Relaxed crystal structures

CuMgMo2N3 (R-3m), relaxed in r2SCAN:
{"group": "R-3m", "cell": {"a": 2.894, "c": 59.732}, "sites": [["Cu", "6c", 0, 0, 0.1512], ["Mg", "6c", 0, 0, 0.0635], ["Mo", "6c", 0, 0, 0.2255], ["Mo", "6c", 0, 0, 0.3533], ["N", "6c", 0, 0, 0.2921], ["N", "6c", 0, 0, 0.4196], ["N", "6c", 0, 0, 0.4624]]}

CuMgMo2N3 (P-6m2), relaxed in r2SCAN:
{"group": "P-6m2", "cell": {"a": 2.894, "c": 20.822}, "sites": [["Cu", "1c", "1/3", "2/3", 0], ["Mo", "2g", 0, 0, 0.1018], ["N", "2h", "1/3", "2/3", 0.163], ["Mg", "2i", "2/3", "1/3", 0.2287], ["N", "2g", 0, 0, 0.2922], ["Mo", "2h", "1/3", "2/3", 0.3543], ["N", "2g", 0, 0, 0.4116], ["Cu", "1b", 0, 0, 0.5]]}

CuMgMo2N2 (P63/mmc), relaxed in r2SCAN:
{"group": "P6_3/mmc", "cell": {"a": 2.862, "c": 19.11}, "sites": [["Mg", "2a", 0, 0, 0], ["N", "4f", "1/3", "2/3", 0.0706], ["Mo", "4f", "2/3", "1/3", 0.138], ["Cu", "2c", "1/3", "2/3", 0.25]]}

CuMgMo2N3 (P1), relaxed in r2SCAN:
{"group": "P1", "cell": {"a": 5.006, "b": 5.009, "c": 33.312, "alpha": 87.55, "beta": 88.11, "gamma": 60.03}, "sites": [["Cu", "1a", 0, 0, 0], ["Cu", "1a", 0.006, 0.4877, 0.0109], ["Cu", "1a", 0.1605, 0.6646, 0.0679], ["Cu", "1a", 0.1731, 0.1329, 0.0696], ["Cu", "1a", 0.3302, 0.8665, 0.9383], ["Cu", "1a", 0.4939, 0.5108, 0.9985], ["Cu", "1a", 0.5035, 0.9958, 0.0005], ["Cu", "1a", 0.6449, 0.1855, 0.0598], ["Cu", "1a", 0.6674, 0.1896, 0.9386], ["Cu", "1a", 0.6787, 0.6577, 0.07], ["Mg", "1a", 0.0025, 0.5717, 0.7795], ["Mg", "1a", 0.0358, 0.647, 0.4563], ["Mg", "1a", 0.0521, 0.684, 0.2979], ["Mg", "1a", 0.3359, 0.905, 0.7794], ["Mg", "1a", 0.3691, 0.9803, 0.4564], ["Mg", "1a", 0.3855, 0.0172, 0.2978], ["Mg", "1a", 0.6692, 0.2384, 0.7794], ["Mg", "1a", 0.7024, 0.3136, 0.4564], ["Mg", "1a", 0.7188, 0.3506, 0.2978], ["Mg", "1a", 0.9902, 0.5342, 0.9357], ["Mo", "1a", 0.0108, 0.9204, 0.6996], ["Mo", "1a", 0.0276, 0.2983, 0.5355], ["Mo", "1a", 0.044, 0.9988, 0.3769], ["Mo", "1a", 0.0603, 0.3709, 0.2185], ["Mo", "1a", 0.0689, 0.4026, 0.1359], ["Mo", "1a", 0.3289, 0.5532, 0.8582], ["Mo", "1a", 0.3409, 0.2602, 0.6996], ["Mo", "1a", 0.3524, 0.943, 0.6177], ["Mo", "1a", 0.3578, 0.6286, 0.5355], ["Mo", "1a", 0.3773, 0.3322, 0.3769], ["Mo", "1a", 0.3885, 0.7215, 0.1361], ["Mo", "1a", 0.392, 0.7022, 0.2185], ["Mo", "1a", 0.6601, 0.8877, 0.8582], ["Mo", "1a", 0.6807, 0.5903, 0.6996], ["Mo", "1a", 0.6859, 0.2758, 0.6177], ["Mo", "1a", 0.6973, 0.9588, 0.5355], ["Mo", "1a", 0.7106, 0.6655, 0.3769], ["Mo", "1a", 0.728, 0.0346, 0.2184], ["Mo", "1a", 0.7507, 0.0398, 0.1336], ["Mo", "1a", 0.9946, 0.219, 0.8582], ["N", "1a", 0.0068, 0.2474, 0.7384], ["N", "1a", 0.0147, 0.2571, 0.6611], ["N", "1a", 0.0237, 0.9613, 0.5739], ["N", "1a", 0.0316, 0.9714, 0.4965], ["N", "1a", 0.04, 0.3231, 0.4157], ["N", "1a", 0.048, 0.3412, 0.338], ["N", "1a", 0.0563, 0.0271, 0.2571], ["N", "1a", 0.0606, 0.0513, 0.1762], ["N", "1a", 0.322, 0.213, 0.8963], ["N", "1a", 0.3314, 0.2295, 0.8193], ["N", "1a", 0.3406, 0.5812, 0.7384], ["N", "1a", 0.357, 0.5993, 0.6611], ["N", "1a", 0.3653, 0.278, 0.5738], ["N", "1a", 0.3654, 0.3039, 0.4965], ["N", "1a", 0.3733, 0.6565, 0.4157], ["N", "1a", 0.3814, 0.6746, 0.338], ["N", "1a", 0.39, 0.3596, 0.2572], ["N", "1a", 0.4051, 0.371, 0.1764], ["N", "1a", 0.6579, 0.5444, 0.8965], ["N", "1a", 0.6654, 0.5624, 0.8193], ["N", "1a", 0.673, 0.915, 0.7384], ["N", "1a", 0.6726, 0.9414, 0.6611], ["N", "1a", 0.682, 0.6196, 0.5739], ["N", "1a", 0.6978, 0.6376, 0.4965], ["N", "1a", 0.7067, 0.9898, 0.4157], ["N", "1a", 0.7147, 0.0079, 0.338], ["N", "1a", 0.7227, 0.6934, 0.2571], ["N", "1a", 0.7271, 0.7154, 0.1764], ["N", "1a", 0.9901, 0.8767, 0.8964], ["N", "1a", 0.9984, 0.8954, 0.8193]]}

CuMgMo2N3 (Pm), relaxed in r2SCAN:
{"group": "Pm", "cell": {"a": 5.033, "b": 2.876, "c": 49.133, "beta": 90.47}, "sites": [["Mo", "1a", 0, 0, 0], ["Mo", "1b", 0.5057, 0.5, -0.002], ["N", "1a", 0.3415, 0, 0.0248], ["N", "1b", 0.8396, 0.5, 0.0259], ["Mg", "1a", 0.6745, 0, 0.0523], ["Mg", "1b", 0.1769, 0.5, 0.0522], ["N", "1a", 0.0115, 0, 0.0801], ["N", "1b", 0.5104, 0.5, 0.0801], ["Mo", "1a", 0.3463, 0, 0.1064], ["Mo", "1b", 0.8465, 0.5, 0.1063], ["N", "1a", 0.0151, 0, 0.1327], ["N", "1b", 0.5152, 0.5, 0.1327], ["Mg", "1a", 0.6843, 0, 0.1598], ["Mg", "1b", 0.1843, 0.5, 0.1598], ["N", "1a", 0.3532, 0, 0.1874], ["N", "1b", 0.8532, 0.5, 0.1874], ["Mo", "1a", 0.022, 0, 0.2137], ["Mo", "1b", 0.522, 0.5, 0.2137], ["N", "1a", 0.3575, 0, 0.24], ["N", "1b", 0.8575, 0.5, 0.24], ["Mg", "1a", 0.6927, 0, 0.2671], ["Mg", "1b", 0.1927, 0.5, 0.2671], ["N", "1a", 0.0282, 0, 0.2948], ["N", "1b", 0.5282, 0.5, 0.2948], ["Mo", "1a", 0.3637, 0, 0.321], ["Mo", "1b", 0.8637, 0.5, 0.321], ["N", "1a", 0.0324, 0, 0.3474], ["N", "1b", 0.5324, 0.5, 0.3474], ["Mg", "1a", 0.7015, 0, 0.3745], ["Mg", "1b", 0.2015, 0.5, 0.3745], ["N", "1a", 0.3705, 0, 0.4021], ["N", "1b", 0.8705, 0.5, 0.4021], ["Mo", "1a", 0.0392, 0, 0.4284], ["Mo", "1b", 0.5392, 0.5, 0.4284], ["N", "1a", 0.3747, 0, 0.4547], ["N", "1b", 0.8748, 0.5, 0.4547], ["Mg", "1a", 0.71, 0, 0.4818], ["Mg", "1b", 0.2099, 0.5, 0.4818], ["N", "1a", 0.0456, 0, 0.5095], ["N", "1b", 0.5455, 0.5, 0.5094], ["Mo", "1a", 0.38, 0, 0.5357], ["Mo", "1b", 0.8808, 0.5, 0.5359], ["N", "1a", 0.0501, 0, 0.5635], ["N", "1b", 0.5496, 0.5, 0.5625], ["Mo", "1a", 0.4039, 0, 0.5936], ["Mo", "1b", 0.8596, 0.5, 0.5937], ["N", "1a", 0.7174, 0, 0.6234], ["N", "1b", 0.2168, 0.5, 0.6199], ["Mo", "1a", 0.3619, 0, 0.6505], ["Mo", "1b", 0.9166, 0.5, 0.6508], ["N", "1a", 0.0608, 0, 0.6812], ["N", "1b", 0.5588, 0.5, 0.6773], ["Mo", "1a", 0.419, 0, 0.7075], ["Mo", "1b", 0.868, 0.5, 0.7077], ["N", "1a", 0.7277, 0, 0.7377], ["N", "1b", 0.2288, 0.5, 0.7366], ["Mo", "1a", 0.3972, 0, 0.7651], ["Mo", "1b", 0.8986, 0.5, 0.7651], ["N", "1a", 0.7326, 0, 0.7896], ["N", "1b", 0.2277, 0.5, 0.7904], ["Cu", "1a", 0.7482, 0, 0.8277], ["Cu", "1a", 0.2511, 0, 0.822], ["Cu", "1b", 0.0126, 0.5, 0.8577], ["Cu", "1b", 0.4947, 0.5, 0.8581], ["Cu", "1a", 0.2543, 0, 0.891], ["Cu", "1a", 0.7581, 0, 0.8896], ["Cu", "1b", 0.0104, 0.5, 0.9234], ["Cu", "1b", 0.5097, 0.5, 0.9221], ["Cu", "1a", 0.2705, 0, 0.9561], ["Cu", "1a", 0.7574, 0, 0.9544]]}

CuMgMo2N3 (P3m1), relaxed in r2SCAN:
{"group": "P3m1", "cell": {"a": 2.875, "c": 110.022}, "sites": [["Mo", "1a", 0, 0, 0], ["N", "1b", "1/3", "2/3", 0.0118], ["Mg", "1c", "2/3", "1/3", 0.0239], ["N", "1a", 0, 0, 0.0363], ["Mo", "1b", "1/3", "2/3", 0.048], ["N", "1a", 0, 0, 0.0598], ["Mg", "1c", "2/3", "1/3", 0.072], ["N", "1b", "1/3", "2/3", 0.0843], ["Mo", "1a", 0, 0, 0.096], ["N", "1b", "1/3", "2/3", 0.1078], ["Mg", "1c", "2/3", "1/3", 0.12], ["N", "1a", 0, 0, 0.1323], ["Mo", "1b", "1/3", "2/3", 0.144], ["N", "1a", 0, 0, 0.1558], ["Mg", "1c", "2/3", "1/3", 0.168], ["N", "1b", "1/3", "2/3", 0.1803], ["Mo", "1a", 0, 0, 0.1921], ["N", "1b", "1/3", "2/3", 0.2038], ["Mg", "1c", "2/3", "1/3", 0.216], ["N", "1a", 0, 0, 0.2283], ["Mo", "1b", "1/3", "2/3", 0.2401], ["N", "1a", 0, 0, 0.2519], ["Mg", "1c", "2/3", "1/3", 0.2641], ["N", "1b", "1/3", "2/3", 0.2763], ["Mo", "1a", 0, 0, 0.2881], ["N", "1b", "1/3", "2/3", 0.2999], ["Mg", "1c", "2/3", "1/3", 0.3121], ["N", "1a", 0, 0, 0.3244], ["Mo", "1b", "1/3", "2/3", 0.3361], ["N", "1a", 0, 0, 0.3479], ["Mg", "1c", "2/3", "1/3", 0.3601], ["N", "1b", "1/3", "2/3", 0.3724], ["Mo", "1a", 0, 0, 0.3842], ["N", "1b", "1/3", "2/3", 0.396], ["Mg", "1c", "2/3", "1/3", 0.4082], ["N", "1a", 0, 0, 0.4204], ["Mo", "1b", "1/3", "2/3", 0.4322], ["N", "1a", 0, 0, 0.444], ["Mg", "1c", "2/3", "1/3", 0.4562], ["N", "1b", "1/3", "2/3", 0.4685], ["Mo", "1a", 0, 0, 0.4802], ["N", "1b", "1/3", "2/3", 0.492], ["Mg", "1c", "2/3", "1/3", 0.5042], ["N", "1a", 0, 0, 0.5165], ["Mo", "1b", "1/3", "2/3", 0.5283], ["N", "1a", 0, 0, 0.5406], ["Mo", "1b", "1/3", "2/3", 0.5541], ["N", "1c", "2/3", "1/3", 0.5674], ["Mo", "1b", "1/3", "2/3", 0.5798], ["N", "1c", "2/3", "1/3", 0.5921], ["Mo", "1b", "1/3", "2/3", 0.6055], ["N", "1a", 0, 0, 0.6189], ["Mo", "1b", "1/3", "2/3", 0.6313], ["N", "1a", 0, 0, 0.6436], ["Mo", "1b", "1/3", "2/3", 0.657], ["N", "1c", "2/3", "1/3", 0.6704], ["Mo", "1b", "1/3", "2/3", 0.6827], ["N", "1c", "2/3", "1/3", 0.695], ["Mo", "1b", "1/3", "2/3", 0.7085], ["N", "1a", 0, 0, 0.7218], ["Mo", "1b", "1/3", "2/3", 0.7343], ["N", "1a", 0, 0, 0.7465], ["Mo", "1b", "1/3", "2/3", 0.7601], ["N", "1c", "2/3", "1/3", 0.773], ["Mo", "1b", "1/3", "2/3", 0.7856], ["N", "1c", "2/3", "1/3", 0.7966], ["Cu", "1c", "2/3", "1/3", 0.8139], ["Cu", "1b", "1/3", "2/3", 0.8305], ["Cu", "1a", 0, 0, 0.8472], ["Cu", "1c", "2/3", "1/3", 0.8639], ["Cu", "1b", "1/3", "2/3", 0.8806], ["Cu", "1a", 0, 0, 0.8974], ["Cu", "1c", "2/3", "1/3", 0.9141], ["Cu", "1b", "1/3", "2/3", 0.9308], ["Cu", "1a", 0, 0, 0.9475], ["Cu", "1c", "2/3", "1/3", 0.9642], ["Cu", "1b", "1/3", "2/3", 0.9811]]}

CuMgMo2N3 (Pc), relaxed in r2SCAN:
{"group": "Pc", "cell": {"a": 49.372, "b": 2.888, "c": 5.031, "beta": 89.95}, "sites": [["Mo", "2a", 0, 0.25, 0], ["N", "2a", 0.026, 0.2499, 0.333], ["Mg", "2a", 0.0532, 0.25, 0.666], ["N", "2a", 0.0804, 0.25, -0.001], ["Mo", "2a", 0.1065, 0.25, 0.3321], ["N", "2a", 0.1327, 0.25, -0.0014], ["Mg", "2a", 0.1599, 0.25, 0.6651], ["N", "2a", 0.1871, 0.25, 0.3317], ["Mo", "2a", 0.2133, 0.25, -0.0019], ["N", "2a", 0.2394, 0.25, 0.3312], ["Mg", "2a", 0.2667, 0.25, 0.6642], ["N", "2a", 0.2939, 0.25, -0.0028], ["Mo", "2a", 0.32, 0.25, 0.3304], ["N", "2a", 0.3462, 0.25, -0.0032], ["Mg", "2a", 0.3735, 0.25, 0.6634], ["N", "2a", 0.4006, 0.25, 0.3299], ["Mo", "2a", 0.4268, 0.25, -0.0037], ["N", "2a", 0.453, 0.25, 0.3295], ["Mg", "2a", 0.4802, 0.25, 0.6625], ["N", "2a", 0.5074, 0.25, -0.0045], ["Mo", "2a", 0.5335, 0.25, 0.3288], ["N", "2a", 0.5617, 0.25, -0.0047], ["Mo", "2a", 0.59, 0.2499, 0.3277], ["Mo", "2a", 0.6354, 0.2504, -0.0004], ["N", "2a", 0.6635, 0.2491, 0.3326], ["Mo", "2a", 0.692, 0.2507, -0.0005], ["N", "2a", 0.7166, 0.2469, 0.3308], ["Cu", "2a", 0.7527, 0.0162, 0.35], ["Cu", "2a", 0.7853, 0.5, 0.6008], ["Cu", "2a", 0.8174, 0.0011, 0.3506], ["Cu", "2a", 0.8495, 0.4996, 0.6003], ["Cu", "2a", 0.8821, 0.0206, 0.3491], ["N", "2a", 0.9186, 0.2463, 0.3324], ["Mo", "2a", 0.943, 0.2514, 0.0007], ["N", "2a", 0.9717, 0.2486, 0.3337]]}

CuMgMo2N3 (P2/m), relaxed in r2SCAN:
{"group": "P2/m", "cell": {"a": 5.027, "b": 2.883, "c": 48.96, "beta": 90.26}, "sites": [["Mg", "1a", 0, 0, 0], ["Mg", "1e", 0.5, 0.5, 0], ["N", "2m", 0.3344, 0, 0.0275], ["N", "2n", 0.8344, 0.5, 0.0275], ["Mo", "2m", 0.669, 0, 0.0539], ["Mo", "2n", 0.169, 0.5, 0.0539], ["N", "2m", 0.3368, 0, 0.0803], ["N", "2n", 0.8368, 0.5, 0.0803], ["Mg", "2m", 0.0048, 0, 0.1077], ["Mg", "2n", 0.5048, 0.5, 0.1077], ["N", "2m", 0.6728, 0, 0.1352], ["N", "2n", 0.1728, 0.5, 0.1352], ["Mo", "2m", 0.3406, 0, 0.1616], ["Mo", "2n", 0.8406, 0.5, 0.1616], ["N", "2m", 0.6752, 0, 0.188], ["N", "2n", 0.1751, 0.5, 0.188], ["Mg", "2m", 0.0094, 0, 0.2154], ["Mg", "2n", 0.5097, 0.5, 0.2154], ["N", "2m", 0.3442, 0, 0.2428], ["N", "2n", 0.8438, 0.5, 0.2429], ["Mo", "2m", 0.6789, 0, 0.2695], ["Mo", "2n", 0.178, 0.5, 0.2692], ["N", "2m", 0.3464, 0, 0.2963], ["N", "2n", 0.8462, 0.5, 0.2974], ["Mo", "2m", 0.6672, 0, 0.3275], ["Mo", "2n", 0.1932, 0.5, 0.3268], ["N", "2m", 0.014, 0, 0.3547], ["N", "2n", 0.5116, 0.5, 0.3578], ["Mo", "2m", 0.6822, 0, 0.3848], ["Mo", "2n", 0.1758, 0.5, 0.3836], ["N", "2m", 0.0097, 0, 0.4079], ["Cu", "2n", -0.0027, 0.5, 0.4368], ["Cu", "2n", 0.5017, 0.5, 0.4301], ["Cu", "2m", 0.2561, 0, 0.4677], ["Cu", "2m", 0.7413, 0, 0.4675], ["Cu", "1f", 0, 0.5, 0.5], ["Cu", "1h", 0.5, 0.5, 0.5]]}

CuMgMo2N3 (P-3m1), relaxed in r2SCAN:
{"group": "P-3m1", "cell": {"a": 2.878, "c": 60.765}, "sites": [["Cu", "2c", 0, 0, 0.0757], ["Cu", "2d", "1/3", "2/3", 0.0152], ["Cu", "2d", "1/3", "2/3", 0.9543], ["Mg", "2c", 0, 0, 0.2636], ["Mg", "2c", 0, 0, 0.3505], ["Mg", "2c", 0, 0, 0.4376], ["Mo", "2d", "1/3", "2/3", 0.1267], ["Mo", "2d", "1/3", "2/3", 0.1729], ["Mo", "2d", "1/3", "2/3", 0.2198], ["Mo", "2d", "1/3", "2/3", 0.3937], ["Mo", "2d", "1/3", "2/3", 0.5197], ["Mo", "2d", "1/3", "2/3", 0.6932], ["N", "2c", 0, 0, 0.1068], ["N", "2c", 0, 0, 0.1495], ["N", "2d", "1/3", "2/3", 0.2854], ["N", "2d", "1/3", "2/3", 0.328], ["N", "2d", "1/3", "2/3", 0.4593], ["N", "2d", "1/3", "2/3", 0.5851], ["N", "2d", "1/3", "2/3", 0.6277], ["N", "2d", "1/3", "2/3", 0.7589], ["N", "2d", "1/3", "2/3", 0.8023]]}
